Relaxed structures from a DFT study of these cases:
- an O vacancy with added S near the interface of amorphous SiO2 on amorphous InGaZnO4 (model 2)
- an O vacancy near the interface of amorphous SiO2 on amorphous InGaZnO4 (model 2)

They can include metastable forms and reference structures, such as a clean host or a free molecule. Learned potentials proposed many of the starting structures, and made any amorphous part.

A periodic cell (Ga20In20O149SSi35Zn20, charge +1, net moment 1 μB), relaxed in r2SCAN:
245
Lattice="11 0 0 0 11 0 0 0 26.7144" pbc="T T T"
In 10.983 9.012 0.038
O 6.99 1.501 0.14
O 3.486 9.012 0.126
Zn 9.021 1.14 0.223
In 8.428 5.875 0.16
Zn 10.715 3.511 0.603
O 7.217 4.007 0.572
O 6.668 6.957 0.755
O 6.747 9.523 0.91
Zn 5.9 0.247 0.989
O 9.727 10.505 0.967
Ga 2.537 10.477 1.082
Zn 2.66 7.511 1.223
O 9.696 7.737 1.229
Zn 2.353 2.501 1.727
O 3.948 6.189 1.711
O 4.228 0.003 1.767
O 9.552 2.379 1.792
O 1.44 9.132 1.808
O 1.031 4.028 2.002
O 1.621 0.796 2.139
O 9.098 5.298 2.111
In 8.454 9.178 2.222
Zn 10.561 0.666 2.424
Zn 10.7 6.557 2.363
In 7.89 3.407 2.559
In 5.709 6.626 2.608
O 1.485 6.792 2.946
O 3.492 3.245 3.035
In 2.819 5.184 3.181
O 6.611 1.916 3.282
O 7.474 7.589 3.447
Ga 4.588 10.181 3.411
O 8.948 10.736 3.507
O 6.753 5.023 3.648
Ga 1.682 8.54 3.621
O 3.586 8.662 3.697
In 0.045 3.514 3.755
Ga 8.5 5.941 3.838
O 6.378 10.107 3.769
Zn 4.845 2.306 3.99
Zn 1.937 0.754 4.223
O 0.161 1.548 4.236
O 3.888 0.538 4.447
Ga 7.378 0.602 4.369
O 9.139 4.017 4.369
O 10.064 6.735 4.413
O 4.44 6.168 4.473
O 0.974 9.932 4.629
O 1.548 4.571 5.046
Zn 6.923 8.616 5.125
Zn 10.091 10.976 5.113
Ga 5.771 5.078 5.336
Ga 3.756 7.622 5.5
O 8.641 1.262 5.594
O 4.635 3.539 5.606
O 1.849 7.698 5.567
Ga 2.792 3.495 6.015
O 5.055 8.915 5.997
In 0.289 6.278 6.053
O 6.703 6.713 6.144
O 8.361 9.506 6.102
O 6.183 0.92 6.179
O 2.375 1.686 6.199
In 9.012 3.161 6.342
O 7.079 4.212 6.439
Ga 1.158 9.389 6.471
In 4.341 10.983 6.454
O 10.963 10.83 6.904
O 9.623 5.219 7.008
Zn 7.841 0.33 7.222
Zn 6.115 2.652 7.207
O 3.999 6.6 7.156
Ga 0.884 1.359 7.303
O 10.886 2.885 7.285
Ga 7.837 5.791 7.295
O 2.74 9.835 7.279
Zn 5.613 7.669 7.528
O 10.986 8.252 7.525
Ga 9.195 8.857 7.564
O 2.793 3.943 7.795
O 8.012 2.2 8.086
Ga 2.96 5.712 8.342
O 1.105 6.037 8.262
O 8.522 7.328 8.345
Zn 0.008 4.405 8.432
O 4.524 0.594 8.545
Zn 3.338 2.309 8.725
O 8.412 10.116 8.756
O 1.677 1.203 8.962
O 5.461 3.118 8.981
O 7.055 5.5 9.041
O 5.475 8.705 9.067
In 3.622 9.714 9.17
Ga 0.667 7.684 9.32
Ga 8.628 2.674 9.728
O 2.548 7.843 9.743
Ga 8.689 6.191 9.845
O 9.441 4.403 9.878
Ga 5.649 4.7 9.881
O 10.055 1.575 10.047
O 3.88 5.46 10.012
Zn 9.827 10.681 10.005
In 7.091 9.124 10.233
O 0.2 9.318 10.255
In 5.368 1.435 10.362
Ga 0.823 2.005 10.354
O 1.281 3.82 10.434
O 10.516 6.751 10.6
O 3.596 2.467 10.701
O 7.431 2.21 11.104
O 7.929 7.294 11.144
O 3.439 10.529 11.078
Zn 10.921 4.905 11.244
Ga 2.993 4.11 11.288
Ga 3.466 7.187 11.28
O 6.069 10.697 11.347
O 8.703 9.933 11.537
O 5.909 4.825 11.72
In 1.521 10.047 11.691
O 0.931 1.083 11.926
O 5.15 7.86 11.879
O 2.601 5.81 12.271
In 9.629 8.165 12.255
In 7.614 0.498 12.517
Zn 7.052 3.53 12.605
O 2.64 8.383 12.578
In 6.643 6.564 12.695
In 4.472 9.732 12.74
O 10.7 3.958 12.92
O 3.255 3.447 13.06
O 8.217 4.997 13.304
O 0.235 9.193 13.347
Zn 1.355 7.127 13.424
In 1.886 1.92 13.489
O 6.261 2.045 13.516
O 10.474 6.5 13.539
Si 9.791 5.017 13.688
O 8.027 7.892 13.763
O 2.297 10.802 13.861
O 8.863 0.744 14.053
In 3.507 5.131 14.17
O 5.636 10.669 14.203
O 5.34 6.255 14.436
Si 1.06 9.991 14.543
Si 5.649 1.197 14.756
O 0.095 0.062 15.247
O 4.15 1.662 15.211
O 2.208 6.473 15.18
Si 9.477 0.038 15.33
O 1.779 2.852 15.284
Si 8.151 8.171 15.349
O 4.078 8.249 15.648
O 8.948 9.53 15.607
O 8.37 3.376 15.722
O 1.518 8.933 15.665
Si 5.341 7.24 15.758
S 9.826 4.146 15.851
O 6.644 8.144 15.937
O 6.585 1.473 16.078
Si 3.143 2.601 16.062
Si 2.571 7.798 16.08
O 3.922 4.092 16.187
O 8.926 7.005 16.186
O 9.126 0.914 16.647
Si 7.979 2.02 16.659
O 5.141 6.258 17.029
Si 9.257 5.855 17.234
O 2.877 2.042 17.52
Si 4.617 4.816 17.504
O 2.538 7.61 17.668
O 5.813 3.902 18.034
O 8.03 5.225 18.039
O 7.961 2.557 18.175
O 10.422 6.276 18.239
O 0.594 0.857 18.409
Si 1.862 1.848 18.748
Si 7.288 3.922 18.689
O 3.542 4.932 18.676
Si 2.532 7.993 19.244
O 1.278 3.267 19.257
O 9.804 9.812 19.302
O 2.943 9.526 19.509
Si 10.759 0.115 19.6
Si 10.796 6.623 19.809
O 1.069 7.599 19.79
O 2.826 1.165 19.853
O 3.574 7.103 20.081
Si 3.715 5.508 20.197
O 7.336 3.966 20.281
O 9.821 1.192 20.384
O 9.634 7.487 20.529
Si 2.509 10.726 20.521
O 0.057 5.204 20.551
O 0.911 10.622 20.642
Si 1.179 4.028 20.689
Si 9.226 9.052 20.665
O 5.175 5.272 20.768
O 7.634 9.108 20.997
O 2.575 4.77 21.058
Si 6.388 4.505 21.487
Si 9.31 0.651 21.837
O 0.917 2.875 21.786
O 7.689 0.594 21.926
O 9.769 10.047 21.874
O 3.167 10.703 21.964
O 5.765 3.25 22.277
O 5.573 9.911 22.322
Si 7.162 10.066 22.255
O 7.193 5.53 22.395
O 9.971 1.565 22.981
Si 4.344 10.658 23.049
Si 0.411 2.286 23.203
O 9.548 5.034 23.431
O 8.737 7.456 23.388
O 4.89 1.098 23.529
Si 8.196 5.935 23.599
Si 5.269 2.652 23.676
O 7.784 9.792 23.732
O 1.347 1.236 24.026
O 3.902 3.375 24.213
O 0.425 3.511 24.231
O 0.897 6.022 24.274
O 3.774 9.875 24.327
Si 8.817 8.723 24.399
Si 10.725 4.921 24.512
O 6.442 2.923 24.771
O 3.204 7.308 24.793
O 10.273 9.202 24.823
O 7.543 5.707 25.024
Si 3.958 8.642 25.347
Si 2.021 6.365 25.387
O 5.551 8.363 25.424
Si 1.188 1.254 25.657
Si 3.427 3.526 25.749
O 8.118 8.266 25.813
O 2.694 4.951 25.94
O 10.213 4.924 26.068
O 10.77 1.825 26.189
O 1.516 10.789 26.248
O 2.365 2.341 26.266
Si 6.36 2.971 26.395
Si 6.683 8.295 26.549
O 1.28 7.153 26.588
O 4.739 3.197 26.693

A periodic cell (Ga20In20O149SSi35Zn20, charge +2), relaxed in r2SCAN:
245
Lattice="11 0 0 0 11 0 0 0 26.7144" pbc="T T T"
O 6.999 1.509 0.141
In 8.396 5.871 0.132
O 3.503 9.034 0.147
In 10.992 9.016 0.061
Zn 9.026 1.159 0.221
Zn 10.714 3.541 0.585
O 7.222 4.009 0.569
O 6.642 6.947 0.759
O 6.744 9.523 0.93
Zn 5.9 0.249 0.969
O 9.725 10.526 0.971
Ga 2.542 10.499 1.08
Zn 2.674 7.533 1.235
O 9.706 7.767 1.265
Zn 2.356 2.521 1.7
O 3.937 6.191 1.718
O 4.232 0.028 1.767
O 9.572 2.409 1.812
O 1.447 9.155 1.814
O 1.032 4.056 1.991
O 1.621 0.819 2.138
O 9.082 5.316 2.104
In 8.455 9.188 2.229
Zn 10.566 0.67 2.414
Zn 10.696 6.552 2.355
In 7.882 3.416 2.554
In 5.697 6.624 2.613
O 1.469 6.802 2.96
O 3.457 3.243 3.057
In 2.795 5.189 3.171
O 6.608 1.928 3.29
Ga 4.582 10.183 3.399
O 7.457 7.593 3.455
O 8.939 10.739 3.518
O 6.743 5.024 3.646
Ga 1.666 8.551 3.616
In 0.016 3.504 3.708
O 3.572 8.669 3.704
Ga 8.489 5.952 3.83
O 6.367 10.109 3.775
Zn 4.835 2.307 3.972
Zn 1.936 0.766 4.204
O 0.158 1.554 4.241
O 3.882 0.538 4.438
Ga 7.366 0.605 4.371
O 9.135 4.027 4.369
O 10.043 6.742 4.43
O 4.422 6.166 4.472
O 0.963 9.938 4.627
O 1.519 4.568 5.042
Zn 6.902 8.62 5.119
Zn 10.095 10.996 5.102
Ga 5.756 5.074 5.325
Ga 3.733 7.623 5.492
O 8.632 1.259 5.596
O 4.625 3.536 5.602
O 1.821 7.695 5.578
Ga 2.779 3.497 5.995
In 0.278 6.253 6.039
O 5.036 8.913 5.997
O 6.685 6.7 6.145
O 8.311 9.505 6.141
O 6.173 0.904 6.172
O 2.374 1.687 6.185
In 9.008 3.157 6.331
O 7.07 4.2 6.421
In 4.323 10.978 6.436
Ga 1.129 9.383 6.463
O 10.949 10.831 6.897
O 9.607 5.212 7.024
O 3.982 6.604 7.144
Zn 7.838 0.313 7.221
Zn 6.102 2.638 7.17
Ga 0.881 1.357 7.275
O 10.871 2.876 7.295
Ga 7.811 5.766 7.291
O 2.716 9.832 7.261
Zn 5.601 7.665 7.509
O 10.954 8.259 7.544
Ga 9.159 8.829 7.578
O 2.773 3.948 7.776
O 7.984 2.187 8.066
O 1.085 6.035 8.236
Ga 2.938 5.717 8.322
Zn 0.004 4.398 8.434
O 8.468 7.302 8.353
O 4.505 0.557 8.529
Zn 3.335 2.328 8.721
O 8.399 10.079 8.797
O 1.683 1.214 8.934
O 5.427 3.065 8.944
O 7.052 5.413 9.047
O 5.463 8.675 9.063
In 3.604 9.676 9.134
Ga 0.657 7.686 9.304
Ga 8.597 2.647 9.706
O 2.545 7.81 9.699
Ga 5.601 4.643 9.848
Ga 8.684 6.131 9.828
O 9.447 4.359 9.901
O 10.008 1.529 9.988
O 3.862 5.448 9.98
Zn 9.824 10.628 10.043
In 7.087 9.052 10.232
In 5.328 1.36 10.335
Ga 0.764 1.999 10.283
O 0.238 9.315 10.274
O 1.258 3.806 10.416
O 10.5 6.735 10.546
O 3.622 2.476 10.706
O 3.46 10.523 11.027
O 7.388 2.117 11.067
O 7.912 7.235 11.117
Ga 3.475 7.144 11.23
Ga 2.961 4.074 11.309
Zn 10.93 4.905 11.282
O 6.074 10.637 11.33
O 8.708 9.852 11.595
O 5.802 4.733 11.703
In 1.547 10.079 11.71
O 0.825 1.064 11.846
O 5.173 7.796 11.829
O 2.596 5.798 12.232
In 9.62 8.032 12.256
In 7.601 0.439 12.504
Zn 6.987 3.435 12.536
O 2.67 8.368 12.52
In 6.634 6.439 12.642
In 4.459 9.658 12.677
O 10.771 3.723 12.907
O 8.268 4.821 13.014
O 3.007 3.426 13.105
O 10.508 6.248 13.323
Zn 1.333 7.121 13.407
O 0.234 9.008 13.377
O 6.216 1.991 13.543
In 1.352 2.139 13.454
Si 9.776 4.782 13.654
O 8.053 7.645 13.749
O 2.166 10.809 13.751
O 8.715 0.788 14.14
In 3.443 5.112 14.156
O 5.588 10.581 14.154
O 5.291 6.202 14.369
Si 1.032 9.951 14.506
Si 5.546 1.098 14.705
O 2.209 6.527 15.136
O 10.997 0.011 15.151
O 4.098 1.563 15.224
O 9.518 4.273 15.2
Si 8.167 7.99 15.325
Si 9.401 10.92 15.275
O 1.636 2.639 15.358
O 8.889 9.415 15.441
O 4.095 8.243 15.632
Si 5.312 7.177 15.704
O 1.552 8.998 15.687
O 6.657 8.012 15.897
Si 3.057 2.492 16.032
O 6.485 1.3 16.099
O 3.826 4.013 16.118
Si 2.576 7.827 16.075
O 9.007 6.946 16.208
S 10.619 4.449 16.483
O 9.042 0.635 16.725
Si 7.796 1.554 16.895
O 5.053 6.183 16.946
Si 4.569 4.731 17.423
Si 9.401 5.915 17.382
O 2.877 2.032 17.541
O 2.511 7.636 17.662
O 5.837 3.857 17.879
O 8.005 2.609 18.015
O 8.042 5.264 17.998
O 0.583 0.887 18.463
O 10.256 6.611 18.529
Si 7.286 3.979 18.588
O 3.57 4.848 18.653
Si 1.865 1.874 18.781
Si 2.597 8.013 19.242
O 1.3 3.301 19.291
O 9.823 9.837 19.428
O 2.991 9.553 19.51
Si 10.78 0.149 19.679
O 2.84 1.189 19.877
O 1.199 7.613 19.919
Si 10.859 6.739 20.027
O 3.708 7.101 19.958
Si 3.778 5.507 20.14
O 7.315 3.877 20.178
O 9.828 1.243 20.432
Si 2.544 10.741 20.534
O 0.102 5.249 20.622
Si 1.23 4.079 20.719
O 5.239 5.253 20.702
O 0.948 10.643 20.688
Si 9.306 9.131 20.846
O 9.829 7.612 20.904
O 2.632 4.833 21.043
O 7.705 9.165 21.114
Si 6.43 4.463 21.428
O 0.987 2.931 21.824
Si 9.313 0.76 21.909
O 7.693 0.661 22.011
O 9.816 10.184 22.01
O 3.209 10.703 21.97
O 5.785 3.245 22.256
O 7.279 5.473 22.316
O 5.609 9.93 22.393
Si 7.194 10.121 22.353
O 9.961 1.725 23.014
Si 4.359 10.678 23.079
Si 0.439 2.365 23.232
O 9.588 5.085 23.435
O 8.655 7.478 23.412
O 4.886 1.126 23.549
Si 8.195 5.927 23.577
Si 5.282 2.676 23.667
O 7.811 9.849 23.833
O 1.339 1.268 24.033
O 3.92 3.413 24.205
O 0.481 3.575 24.276
O 0.915 6.083 24.286
Si 8.809 8.715 24.446
O 3.77 9.912 24.358
Si 10.75 4.979 24.527
O 6.455 2.932 24.764
O 3.225 7.335 24.813
O 10.283 9.149 24.853
O 7.519 5.664 24.988
Si 2.041 6.395 25.402
O 5.564 8.397 25.431
Si 3.968 8.671 25.363
Si 1.19 1.276 25.663
Si 3.438 3.55 25.74
O 2.706 4.973 25.945
O 8.123 8.225 25.858
O 10.214 4.976 26.077
O 10.774 1.851 26.199
O 2.374 2.363 26.267
O 1.516 10.811 26.253
Si 6.365 2.977 26.385
O 1.297 7.168 26.612
Si 6.676 8.296 26.57
O 4.747 3.208 26.688

A periodic cell (Ga20In20O149SSi35Zn20, charge +2), relaxed in HSE06:
245
Lattice="11 0 0 0 11 0 0 0 26.7144" pbc="T T T"
In 10.991 9.018 0.034
O 6.963 1.459 0.136
In 8.383 5.78 0.112
O 3.502 9.027 0.107
Zn 9.018 1.137 0.199
Zn 10.72 3.508 0.598
O 7.211 3.952 0.567
O 6.69 6.906 0.749
Zn 5.871 0.146 0.89
O 6.769 9.461 0.914
O 9.74 10.519 0.96
Ga 2.546 10.49 1.078
Zn 2.685 7.531 1.206
O 9.746 7.788 1.267
Zn 2.36 2.53 1.727
O 3.971 6.226 1.749
O 9.539 2.379 1.772
O 1.475 9.139 1.812
O 4.239 10.984 1.773
O 1.019 4.043 2.015
O 1.645 0.815 2.144
O 9.082 5.311 2.08
In 8.491 9.185 2.208
Zn 10.729 6.553 2.33
Zn 10.575 0.691 2.397
In 7.91 3.412 2.561
In 5.742 6.628 2.608
O 1.502 6.802 2.972
O 3.46 3.27 3.083
In 2.844 5.218 3.195
O 6.632 1.975 3.346
O 7.477 7.606 3.445
Ga 4.59 10.206 3.429
O 8.953 10.733 3.504
Ga 1.7 8.557 3.618
O 6.776 5.045 3.658
O 3.589 8.693 3.748
In 0.075 3.525 3.768
Ga 8.515 5.962 3.801
O 6.371 10.134 3.804
Zn 4.846 2.332 4.006
Zn 1.944 0.763 4.22
O 0.168 1.564 4.225
Ga 7.404 0.612 4.342
O 9.171 4.021 4.353
O 10.074 6.727 4.397
O 3.896 0.556 4.476
O 4.454 6.189 4.492
O 0.989 9.934 4.64
Zn 10.109 0.001 5.103
O 1.544 4.593 5.07
Zn 6.927 8.634 5.126
Ga 5.793 5.102 5.339
Ga 3.76 7.638 5.514
O 8.636 1.267 5.591
O 4.647 3.58 5.622
O 1.847 7.708 5.599
Ga 2.808 3.525 6.024
In 0.297 6.295 6.019
O 5.059 8.926 6.028
O 8.36 9.511 6.127
O 6.175 0.935 6.235
O 2.369 1.729 6.205
O 6.703 6.719 6.167
In 9.011 3.168 6.316
O 7.107 4.227 6.44
Ga 1.172 9.41 6.482
In 4.358 10.984 6.47
O 10.986 10.857 6.896
O 9.638 5.25 6.976
Zn 7.848 0.335 7.214
Zn 6.135 2.674 7.21
O 3.981 6.633 7.184
Ga 0.884 1.395 7.3
O 10.857 2.899 7.291
Ga 7.851 5.8 7.297
O 2.751 9.859 7.302
Zn 5.606 7.675 7.544
O 10.993 8.285 7.547
Ga 9.202 8.86 7.572
O 2.803 3.967 7.805
O 8.038 2.212 8.087
O 1.1 6.058 8.286
O 8.539 7.328 8.347
Zn 10.973 4.447 8.395
Ga 2.95 5.728 8.357
O 4.51 0.6 8.575
Zn 3.324 2.329 8.75
O 8.422 10.112 8.771
O 1.653 1.26 8.969
O 5.485 3.132 8.987
O 7.047 5.526 9.042
O 5.489 8.718 9.09
In 3.637 9.714 9.18
Ga 0.665 7.707 9.327
Ga 8.637 2.688 9.725
O 2.548 7.856 9.763
O 9.433 4.429 9.866
Ga 5.643 4.716 9.879
Ga 8.676 6.215 9.853
O 3.876 5.47 10.022
Zn 9.838 10.686 10.009
O 10.043 1.587 10.107
In 7.103 9.147 10.232
O 0.237 9.356 10.241
In 5.387 1.457 10.343
Ga 0.81 2.028 10.378
O 1.286 3.829 10.482
O 10.497 6.788 10.609
O 3.644 2.499 10.716
O 7.428 2.224 11.095
O 7.907 7.311 11.15
O 3.438 10.502 11.085
Zn 10.903 4.923 11.243
Ga 2.991 4.115 11.312
Ga 3.453 7.191 11.296
O 6.081 10.724 11.322
O 8.696 9.924 11.537
O 5.913 4.84 11.712
In 1.522 10.049 11.702
O 0.98 1.091 11.93
O 5.132 7.865 11.9
O 2.621 5.814 12.293
In 9.587 8.163 12.29
In 7.618 0.516 12.49
Zn 7.028 3.536 12.615
O 2.628 8.387 12.584
In 6.62 6.567 12.7
In 4.456 9.721 12.735
O 10.632 3.977 12.905
O 3.217 3.454 13.083
O 8.176 5.017 13.314
O 0.218 9.178 13.322
Zn 1.345 7.126 13.443
In 1.906 1.89 13.518
O 6.251 2.021 13.494
O 10.447 6.504 13.525
Si 9.748 5.031 13.694
O 7.997 7.882 13.772
O 2.269 10.778 13.863
O 8.842 0.694 14.035
In 3.488 5.117 14.199
O 5.582 10.663 14.178
O 5.308 6.242 14.428
Si 1.032 9.964 14.535
Si 5.631 1.184 14.739
O 0.065 0.025 15.236
O 4.14 1.666 15.196
O 2.195 6.454 15.177
Si 9.45 0.012 15.325
O 1.766 2.808 15.301
Si 8.12 8.155 15.362
O 4.054 8.231 15.633
O 1.489 8.892 15.637
O 8.917 9.51 15.609
O 8.376 3.36 15.715
S 9.801 4.151 15.835
Si 5.312 7.223 15.755
O 6.611 8.128 15.931
O 6.579 1.454 16.046
Si 3.133 2.581 16.077
Si 2.554 7.781 16.078
O 3.891 4.081 16.19
O 8.894 6.988 16.187
O 9.107 0.901 16.627
Si 7.964 2.007 16.643
O 5.114 6.239 17.014
Si 9.233 5.843 17.238
O 2.889 2.017 17.531
Si 4.599 4.801 17.507
O 2.528 7.599 17.658
O 5.799 3.885 18.007
O 8.014 5.197 18.029
O 7.934 2.534 18.156
O 10.402 6.26 18.231
O 0.606 0.846 18.417
Si 7.266 3.898 18.677
O 3.542 4.923 18.685
Si 1.875 1.827 18.764
Si 2.527 7.979 19.236
O 1.3 3.248 19.266
O 9.813 9.806 19.295
O 2.937 9.51 19.487
Si 10.77 0.101 19.605
Si 10.792 6.608 19.797
O 1.067 7.576 19.768
O 2.84 1.139 19.86
O 3.572 7.097 20.072
Si 3.712 5.506 20.204
O 7.31 3.94 20.262
O 9.833 1.178 20.383
O 0.057 5.189 20.529
O 9.639 7.481 20.515
Si 2.517 10.698 20.515
O 0.92 10.604 20.64
Si 1.183 4.022 20.688
Si 9.235 9.045 20.652
O 5.17 5.271 20.773
O 7.647 9.101 20.986
O 2.569 4.775 21.061
Si 6.387 4.502 21.475
Si 9.325 0.637 21.834
O 0.919 2.881 21.792
O 7.708 0.579 21.933
O 9.778 10.034 21.863
O 3.177 10.646 21.953
Si 7.185 10.051 22.249
O 5.774 3.259 22.285
O 5.598 9.904 22.312
O 7.22 5.529 22.352
O 9.986 1.55 22.977
Si 4.362 10.641 23.026
Si 0.415 2.284 23.202
O 9.555 5.023 23.427
O 8.755 7.436 23.384
O 4.875 1.096 23.488
Si 8.202 5.92 23.57
Si 5.265 2.639 23.664
O 7.798 9.764 23.728
O 1.355 1.243 24.029
O 3.906 3.365 24.21
O 0.42 3.504 24.235
O 0.901 6.014 24.282
O 3.821 9.869 24.322
Si 8.829 8.697 24.394
Si 10.727 4.916 24.508
O 6.428 2.88 24.773
O 3.205 7.313 24.783
O 10.275 9.184 24.834
O 7.522 5.677 24.98
Si 3.975 8.634 25.335
Si 2.03 6.367 25.381
O 5.56 8.325 25.44
Si 1.194 1.266 25.655
Si 3.432 3.529 25.738
O 8.134 8.218 25.805
O 2.718 4.961 25.934
O 10.205 4.922 26.06
O 10.779 1.828 26.192
O 2.362 2.36 26.27
O 1.525 10.807 26.255
Si 6.341 2.925 26.392
Si 6.707 8.241 26.543
O 1.3 7.153 26.588
O 4.731 3.186 26.693

A periodic cell (Ga20In20O149SSi35Zn20, charge +1, net moment 1 μB), relaxed in HSE06:
245
Lattice="11 0 0 0 11 0 0 0 26.7144" pbc="T T T"
In 8.343 5.726 0.048
O 6.955 1.441 0.144
In 0.007 9.061 0.08
O 3.546 9.092 0.137
Zn 9.013 1.175 0.203
O 7.221 3.935 0.543
Zn 10.712 3.542 0.611
O 6.702 6.89 0.728
Zn 5.881 0.125 0.93
O 6.823 9.464 0.912
O 9.751 10.579 0.974
Ga 2.55 10.562 1.098
Zn 2.698 7.61 1.239
O 9.788 7.883 1.353
Zn 2.338 2.6 1.73
O 3.979 6.282 1.717
O 4.236 0.057 1.793
O 9.511 2.425 1.752
O 1.474 9.21 1.81
O 0.988 4.109 2.026
O 9.056 5.357 2.058
O 1.636 0.885 2.153
Zn 10.728 6.555 2.325
In 8.517 9.257 2.258
Zn 10.564 0.771 2.414
In 7.906 3.454 2.586
In 5.745 6.671 2.592
O 1.501 6.862 2.946
O 3.482 3.359 3.019
In 2.852 5.292 3.19
O 6.611 2.048 3.381
O 7.47 7.661 3.444
Ga 4.562 10.283 3.46
O 8.93 10.837 3.524
O 6.767 5.095 3.645
Ga 1.639 8.617 3.627
O 3.538 8.778 3.723
In 0.084 3.636 3.817
Ga 8.503 6.014 3.798
O 6.356 10.214 3.767
Zn 4.813 2.415 4.012
Zn 1.918 0.849 4.247
O 0.153 1.664 4.222
Ga 7.368 0.687 4.397
O 9.161 4.084 4.378
O 4.448 6.276 4.431
O 10.074 6.73 4.419
O 3.868 0.638 4.498
O 0.926 10.028 4.614
Zn 10.093 0.12 5.121
O 1.537 4.679 5.084
Zn 6.884 8.702 5.097
Ga 5.751 5.164 5.321
Ga 3.713 7.731 5.452
O 1.79 7.8 5.548
O 8.623 1.359 5.628
O 4.59 3.67 5.6
O 5.03 9.018 5.966
Ga 2.78 3.638 6.09
In 0.258 6.361 6.095
O 6.65 6.749 6.148
O 8.311 9.571 6.089
O 6.168 0.975 6.242
O 2.337 1.84 6.219
In 9.011 3.264 6.371
O 7.057 4.253 6.408
In 4.324 0.061 6.495
Ga 1.101 9.5 6.453
O 10.99 10.984 6.908
O 9.556 5.344 7.122
O 3.945 6.711 7.052
Zn 6.142 2.708 7.238
Zn 7.86 0.404 7.25
Ga 0.878 1.519 7.345
Ga 7.741 5.817 7.326
O 2.701 9.9 7.258
O 10.85 3.035 7.373
Zn 5.548 7.759 7.48
O 10.884 8.335 7.451
Ga 9.075 8.849 7.543
O 2.806 4.11 7.856
O 8.033 2.296 8.1
O 1.068 6.119 8.191
Ga 2.957 5.919 8.343
O 8.24 7.434 8.387
O 4.418 0.615 8.579
Zn 10.949 4.537 8.593
O 8.403 10.145 8.749
Zn 3.34 2.506 8.834
O 1.655 1.47 9.012
O 5.416 3.064 8.998
O 5.428 8.75 9.049
O 7.15 5.307 9.066
Ga 0.651 7.808 9.234
In 3.548 9.714 9.15
O 2.567 7.777 9.606
Ga 8.592 2.702 9.769
O 4.078 5.695 9.843
Ga 8.704 6.179 9.823
Ga 5.62 4.659 9.883
O 0.513 9.553 10.033
Zn 9.885 10.589 9.962
O 9.948 1.522 10.121
O 9.462 4.39 10.132
In 7.123 8.973 10.163
O 10.346 7.037 10.298
In 5.261 1.328 10.396
Ga 0.684 2.019 10.432
O 3.694 2.646 10.824
O 1.052 3.82 10.802
O 3.487 10.592 11.043
O 7.362 2.119 11.071
Ga 3.602 7.092 11.126
O 7.861 7.146 11.173
O 6.121 10.589 11.259
O 8.768 9.733 11.466
Ga 2.749 3.949 11.604
O 5.907 4.742 11.726
In 1.567 10.101 11.739
O 5.23 7.806 11.813
Zn 10.599 4.627 11.885
O 0.884 1.064 11.954
O 2.901 5.721 12.246
In 9.63 7.914 12.243
In 7.694 0.389 12.33
O 2.699 8.341 12.37
Zn 6.814 3.329 12.624
In 4.509 9.628 12.603
In 6.591 6.438 12.701
O 10.738 6.227 12.93
Zn 1.425 7.081 13.209
O 0.239 9.02 13.289
O 6.116 1.737 13.386
O 10.345 3.109 13.422
O 2.645 3.423 13.373
O 8.079 4.46 13.61
In 1.205 1.887 13.789
O 8.106 7.458 13.805
O 2.105 10.774 13.849
O 8.505 0.22 14.112
O 5.37 10.439 14.227
In 3.43 5.087 14.257
Si 9.22 3.691 14.425
O 5.234 6.237 14.393
Si 0.941 9.887 14.506
Si 5.504 0.971 14.686
O 2.17 6.53 15.083
O 10.89 10.966 15.101
O 4.072 1.597 15.151
Si 9.311 10.645 15.335
Si 8.111 7.852 15.368
O 8.604 2.756 15.58
O 4.001 8.275 15.631
O 9.136 9.057 15.577
O 1.611 2.541 15.657
S 10.647 4.883 15.695
Si 5.245 7.254 15.693
O 1.412 8.933 15.705
O 6.575 8.13 15.787
O 6.45 1.231 15.986
Si 2.499 7.81 16.046
Si 3.127 2.455 16.116
O 3.877 4.005 16.162
O 8.559 6.684 16.39
Si 7.891 1.647 16.555
O 8.864 0.377 16.691
O 5.016 6.263 16.945
Si 9.45 5.745 17.313
Si 4.707 4.755 17.405
O 3.114 1.966 17.635
O 2.457 7.563 17.625
O 6.089 4.029 17.7
O 7.806 2.207 18.062
O 8.586 4.69 18.113
O 10.44 6.494 18.308
O 0.718 0.85 18.439
Si 7.411 3.671 18.562
O 3.782 4.744 18.696
Si 2.009 1.814 18.797
Si 2.606 7.965 19.187
O 1.42 3.245 19.268
O 9.884 9.818 19.339
O 3.015 9.5 19.438
Si 10.857 0.109 19.613
O 2.909 1.122 19.949
Si 10.892 6.675 19.874
O 3.729 7.065 19.886
O 1.212 7.579 19.885
O 7.23 3.751 20.142
Si 3.855 5.488 20.144
O 9.93 1.2 20.392
O 0.138 5.2 20.5
Si 2.587 10.645 20.514
O 0.992 10.562 20.639
Si 1.287 4.056 20.668
O 9.78 7.535 20.663
Si 9.333 9.087 20.72
O 5.28 5.327 20.811
O 2.667 4.837 21.007
O 7.741 9.135 21.038
Si 6.47 4.437 21.402
O 1.028 2.945 21.805
Si 9.406 0.692 21.851
O 9.863 10.097 21.918
O 3.238 10.507 21.95
O 7.79 0.617 21.976
O 7.43 5.416 22.207
O 5.81 3.271 22.282
Si 7.273 10.086 22.297
O 5.687 9.935 22.363
O 10.051 1.65 22.966
Si 4.407 10.637 23.03
Si 0.495 2.35 23.205
O 4.833 1.134 23.424
O 9.671 5.049 23.406
O 8.762 7.43 23.367
Si 8.278 5.883 23.5
Si 5.269 2.657 23.649
O 7.877 9.778 23.775
O 1.393 1.274 24.033
O 3.926 3.404 24.208
O 0.526 3.555 24.258
O 0.962 6.07 24.303
Si 8.876 8.662 24.41
O 3.879 9.917 24.358
Si 10.806 4.958 24.521
O 6.431 2.836 24.769
O 3.254 7.362 24.82
O 7.544 5.604 24.878
O 10.323 9.131 24.861
Si 2.079 6.418 25.415
Si 4.021 8.683 25.373
O 5.606 8.364 25.456
Si 1.207 1.311 25.659
Si 3.45 3.562 25.739
O 8.177 8.145 25.809
O 2.76 5.001 25.948
O 10.228 4.96 26.054
O 10.784 1.87 26.179
O 2.366 2.409 26.273
O 1.543 10.856 26.262
Si 6.341 2.9 26.387
O 1.332 7.195 26.612
Si 6.753 8.242 26.553
O 4.743 3.194 26.688
